Relaxed structures from a DFT study of these cases:
- solid Mn(CO)5Cl; molecular crystal, 4 formula units per primitive cell
- gaseous Mn(CO)5Cl; 4 formula units per primitive cell

They can include metastable forms, forms that only their symmetry keeps from distorting, and reference structures, such as a clean host or a free molecule. Many lattices were held, and may come from another functional.

The crystal (Mn(CO)5Cl), relaxed in rev-vdW-DF2 with the lattice free:
{"group": "Pnma", "cell": {"a": 11.439, "b": 11.24, "c": 5.868}, "sites": [["C", "4c", 0.0259, 0.25, 0.7], ["C", "8d", 0.031, 0.1311, 0.3158], ["C", "8d", 0.2159, 0.1332, 0.5738], ["Cl", "4c", 0.2423, 0.25, 0.1256], ["Mn", "4c", 0.1186, 0.25, 0.4535], ["O", "4c", 0.0357, 0.75, 0.1429], ["O", "8d", 0.0211, 0.5539, 0.7637], ["O", "8d", 0.2241, 0.5601, 0.1453]]}

A free molecule (5 C, 1 Cl, 1 Mn and 5 O atoms), relaxed in rev-vdW-DF2:
12
pbc="F F F"
O 1.117 -2.197 1.73
O -1.38 -2.079 -1.686
O 2.332 0.284 -1.695
O 0.851 2.015 2.07
O -1.646 2.132 -1.347
Cl -1.959 -0.238 1.423
C 0.687 -1.357 1.071
C -0.855 -1.284 -1.039
C 1.398 0.17 -1.016
C 0.523 1.244 1.28
C -1.019 1.317 -0.83
Mn -0.052 -0.006 0.038
